Relaxed structures: P63/mmc MoTe2(0001) on Fm-3m Rb2O(111)

7 cells of MoTe2(0001) on 4 of Rb2O(111), with [1-540] along [10-1]; the film is strained by +1.1% and +1.1% in the plane and −0.8% along its normal. The learned potential PET-MAD placed the film on the substrate, for up to three pairs of terminations. DFT then relaxed up to 6 Å on each side of the interface, with the rest of the substrate held and the rest of the film rigid, and the same atoms of each slab alone.

The interface (28 Mo, 20 O, 40 Rb and 56 Te atoms), relaxed in r2SCAN+rVV10:
144
Lattice="9.4834 0 0 -4.7417 8.2129 0 0 0 60.48" pbc="T T F"
Rb 2.376 1.365 7.295
Rb 7.118 1.365 7.295
Rb 0.005 5.471 7.295
Rb 4.747 5.471 7.295
O -0.007 2.737 8.464
O 4.735 2.737 8.464
O -2.378 6.844 8.464
O 2.364 6.844 8.464
Rb -2.368 4.105 9.411
Rb 2.374 4.105 9.411
Rb -4.739 8.211 9.411
Rb 0.003 8.211 9.411
Rb 0 2.737 11.377
Rb 4.742 2.737 11.377
Rb -2.371 6.843 11.377
Rb 2.371 6.843 11.377
O 0 0 12.358
O 4.742 0 12.358
O -2.371 4.106 12.358
O 2.371 4.106 12.358
Rb 2.371 1.369 13.326
Rb 7.113 1.369 13.326
Rb 0 5.475 13.326
Rb 4.742 5.475 13.326
Rb 0 0 15.262
Rb 4.742 0 15.262
Rb -2.371 4.106 15.262
Rb 2.371 4.106 15.262
O 2.371 1.369 16.23
O 7.113 1.369 16.23
O 0 5.475 16.23
O 4.742 5.475 16.23
Rb 0 2.738 17.198
Rb 4.742 2.738 17.198
Rb -2.371 6.844 17.198
Rb 2.371 6.844 17.198
Rb 2.371 1.369 19.133
Rb 7.113 1.369 19.133
Rb 0 5.475 19.133
Rb 4.742 5.475 19.133
O 0 2.738 20.101
O 4.742 2.738 20.101
O -2.371 6.844 20.101
O 2.371 6.844 20.101
Rb -2.353 4.129 21.109
Rb 2.378 4.11 21.12
Rb -0.029 8.211 21.104
Rb 4.747 8.191 21.109
Rb -0.001 2.691 23.069
Rb 4.798 2.74 23.071
Rb 2.329 6.882 23.083
Rb -2.38 6.842 23.164
O 4.733 0.025 23.905
O -2.334 4.084 23.915
O 2.38 4.103 23.907
O 4.713 8.201 23.914
Rb 2.453 1.442 25.138
Rb 0.019 5.364 25.147
Rb 4.628 5.488 25.146
Rb 7.137 1.382 25.237
Te 1.713 0.619 28.616
Te 5.098 1.807 28.583
Te -0.977 2.982 28.583
Te 2.4 4.149 28.581
Te 5.8 5.319 28.614
Te -0.313 6.508 28.613
Te 3.08 7.657 28.584
Mo 7.142 1.411 30.347
Mo 3.757 0.245 30.37
Mo 1.047 2.589 30.362
Mo 4.427 3.756 30.363
Mo -1.656 4.926 30.37
Mo 1.727 6.101 30.362
Mo 5.102 7.273 30.371
Te 1.719 0.63 32.145
Te 5.117 1.806 32.138
Te -0.987 2.966 32.138
Te 2.4 4.149 32.144
Te 5.788 5.316 32.145
Te -0.305 6.497 32.145
Te 3.07 7.673 32.139
Te 3.761 0.243 35.624
Te 7.148 1.416 35.624
Te 1.051 2.59 35.624
Te 4.438 3.763 35.624
Te -1.658 4.936 35.624
Te 1.729 6.109 35.624
Te 5.116 7.283 35.624
Mo 1.727 0.633 37.407
Mo 5.114 1.807 37.407
Mo -0.982 2.98 37.407
Mo 2.405 4.153 37.407
Mo 5.791 5.327 37.407
Mo -0.305 6.5 37.407
Mo 3.082 7.673 37.407
Te 3.761 0.242 39.189
Te 7.148 1.415 39.189
Te 1.051 2.588 39.189
Te 4.438 3.761 39.189
Te -1.658 4.935 39.189
Te 1.729 6.108 39.189
Te 5.116 7.281 39.189
Te 1.727 0.633 42.685
Te 5.114 1.807 42.685
Te -0.983 2.98 42.685
Te 2.404 4.153 42.685
Te 5.791 5.327 42.685
Te -0.305 6.5 42.685
Te 3.081 7.673 42.685
Mo 3.76 0.242 44.468
Mo 7.147 1.416 44.468
Mo 1.05 2.589 44.468
Mo 4.437 3.762 44.468
Mo -1.659 4.936 44.468
Mo 1.728 6.109 44.468
Mo 5.115 7.282 44.468
Te 1.727 0.631 46.252
Te 5.114 1.805 46.252
Te -0.982 2.978 46.252
Te 2.404 4.151 46.252
Te 5.792 5.324 46.252
Te -0.305 6.498 46.252
Te 3.082 7.671 46.252
Te 3.759 0.234 49.638
Te 7.146 1.408 49.638
Te 1.05 2.581 49.638
Te 4.437 3.754 49.638
Te -1.66 4.927 49.638
Te 1.727 6.101 49.638
Te 5.114 7.274 49.638
Mo 1.727 0.628 51.417
Mo 5.114 1.802 51.417
Mo -0.982 2.975 51.417
Mo 2.405 4.148 51.417
Mo 5.791 5.321 51.417
Mo -0.305 6.495 51.417
Mo 3.082 7.668 51.417
Te 3.763 0.235 53.194
Te 7.15 1.408 53.194
Te 1.053 2.582 53.194
Te 4.44 3.755 53.194
Te -1.656 4.928 53.194
Te 1.731 6.101 53.194
Te 5.117 7.275 53.194

The strained slab of P63/mmc MoTe2(0001) alone (28 Mo and 56 Te atoms), relaxed in r2SCAN+rVV10:
84
Lattice="9.4834 0 0 -4.7417 8.2129 0 0 0 38.4" pbc="T T F"
Te 1.718 0.629 6.905
Te 5.106 1.802 6.905
Te -0.991 2.976 6.905
Te 2.396 4.149 6.905
Te 5.783 5.322 6.905
Te -0.314 6.495 6.905
Te 3.074 7.668 6.905
Mo 3.751 0.24 8.684
Mo 7.138 1.413 8.684
Mo 1.041 2.586 8.684
Mo 4.428 3.76 8.684
Mo -1.668 4.933 8.684
Mo 1.719 6.106 8.684
Mo 5.105 7.279 8.684
Te 1.718 0.631 10.464
Te 5.105 1.804 10.464
Te -0.992 2.977 10.464
Te 2.395 4.151 10.464
Te 5.782 5.324 10.464
Te -0.314 6.497 10.464
Te 3.073 7.671 10.464
Te 3.748 0.236 13.925
Te 7.134 1.409 13.925
Te 1.038 2.583 13.925
Te 4.425 3.756 13.925
Te -1.671 4.929 13.925
Te 1.715 6.102 13.925
Te 5.102 7.276 13.925
Mo 1.714 0.627 15.709
Mo 5.101 1.8 15.709
Mo -0.996 2.973 15.709
Mo 2.391 4.146 15.709
Mo 5.778 5.32 15.709
Mo -0.318 6.493 15.709
Mo 3.068 7.666 15.709
Te 3.747 0.235 17.49
Te 7.134 1.408 17.49
Te 1.038 2.581 17.49
Te 4.425 3.755 17.49
Te -1.672 4.928 17.49
Te 1.715 6.101 17.49
Te 5.102 7.274 17.49
Te 1.713 0.627 20.987
Te 5.1 1.8 20.987
Te -0.996 2.973 20.987
Te 2.39 4.146 20.987
Te 5.777 5.32 20.987
Te -0.319 6.493 20.987
Te 3.068 7.666 20.987
Mo 3.747 0.235 22.77
Mo 7.133 1.409 22.77
Mo 1.037 2.582 22.77
Mo 4.424 3.755 22.77
Mo -1.672 4.929 22.77
Mo 1.714 6.102 22.77
Mo 5.101 7.275 22.77
Te 1.714 0.624 24.553
Te 5.101 1.798 24.553
Te -0.996 2.971 24.553
Te 2.391 4.144 24.553
Te 5.778 5.317 24.553
Te -0.319 6.491 24.553
Te 3.068 7.664 24.553
Te 3.746 0.227 27.94
Te 7.133 1.401 27.94
Te 1.036 2.574 27.94
Te 4.423 3.747 27.94
Te -1.673 4.92 27.94
Te 1.714 6.094 27.94
Te 5.101 7.267 27.94
Mo 1.714 0.621 29.718
Mo 5.101 1.795 29.718
Mo -0.996 2.968 29.718
Mo 2.391 4.141 29.718
Mo 5.778 5.314 29.718
Mo -0.318 6.488 29.718
Mo 3.068 7.661 29.718
Te 3.749 0.228 31.495
Te 7.136 1.401 31.495
Te 1.04 2.575 31.495
Te 4.427 3.748 31.495
Te -1.67 4.921 31.495
Te 1.717 6.094 31.495
Te 5.104 7.268 31.495
